Relaxed surfaces of TeNi3 (Cmcm)

Miller indices refer to the conventional cell with roughly a = 3.7 Å, b = 15.5 Å, c = 3.7 Å. A slab's termination, or an adsorbate's site, needn't be the most stable one. Unless it was free, the lattice is the bulk crystal's, which may come from another functional.

A (010) slab (12 Ni and 4 Te atoms), relaxed in r2SCAN:
16
Lattice="3.8321 0 0 0 3.8442 0 0 0 26.5638" pbc="T T F"
Te 0 0.961 7.057
Ni 1.916 2.883 7.379
Ni 1.916 0.961 8.845
Ni 0 2.883 8.814
Ni 1.916 2.883 10.33
Ni 0 0.961 10.362
Ni 1.916 0.961 11.938
Te 0 2.883 12.037
Te 1.916 0.961 14.527
Ni 0 2.883 14.626
Ni 0 0.961 16.234
Ni 1.916 2.883 16.202
Ni 0 2.883 17.719
Ni 1.916 0.961 17.75
Ni 0 0.961 19.185
Te 1.916 2.883 19.507

A (010) slab with F added as an adsorbate (1 F, 48 Ni and 16 Te atoms), relaxed in r2SCAN with the first 32 atoms held:
65
Lattice="0 7.6883 0 -7.6641 -3.8442 0 0 0 26.5638" pbc="T T F"
Te -3.832 0.961 5.807
Te 0 0.961 5.807
Te -3.832 4.805 5.807
Te 0 4.805 5.807
Ni -5.748 -0.961 6.129
Ni -1.916 -0.961 6.129
Ni -5.748 2.883 6.129
Ni -1.916 2.883 6.129
Ni -5.748 -2.883 7.595
Ni -3.832 -0.961 7.564
Ni -5.748 0.961 7.595
Ni -1.916 0.961 7.595
Ni -3.832 2.883 7.564
Ni 0 2.883 7.564
Ni -1.916 4.805 7.595
Ni 0 6.727 7.564
Ni -5.748 -0.961 9.08
Ni -1.916 -0.961 9.08
Ni -3.832 0.961 9.112
Ni 0 0.961 9.112
Ni -5.748 2.883 9.08
Ni -1.916 2.883 9.08
Ni -3.832 4.805 9.112
Ni 0 4.805 9.112
Ni -5.748 -2.883 10.688
Ni -5.748 0.961 10.688
Ni -1.916 0.961 10.688
Ni -1.916 4.805 10.688
Te -3.832 -0.961 10.787
Te -3.832 2.883 10.787
Te 0 2.883 10.787
Te 0 6.727 10.787
Te -5.746 0.967 13.289
Te -1.924 0.962 13.263
Te -5.741 4.806 13.263
Te -1.919 4.811 13.289
Ni -3.825 -0.959 13.389
Ni -3.838 2.884 13.388
Ni -0.002 2.937 13.366
Ni -0.001 6.696 13.358
Ni -5.762 -0.963 14.944
Ni -0.001 0.967 14.916
Ni -1.904 2.881 14.946
Ni -1.896 -0.95 14.961
Ni -3.802 0.962 14.993
Ni -5.768 2.894 14.959
Ni -3.862 4.805 14.991
Ni -0.001 4.826 15.034
Ni -3.838 -0.962 16.444
Ni -3.829 2.883 16.446
Ni -5.834 -2.871 16.501
Ni -5.721 0.958 16.493
Ni -1.829 0.973 16.504
Ni 0 2.843 16.468
Ni -1.945 4.802 16.494
Ni 0 6.797 16.507
Ni -3.772 0.962 17.901
Ni -3.894 4.808 17.902
Ni -0.001 4.805 17.871
Ni -7.662 -2.828 18.188
Te -5.726 -0.935 18.238
Te -5.711 2.859 18.223
Te -1.939 2.909 18.237
Te -1.955 6.703 18.222
F -0.003 0.881 20.004
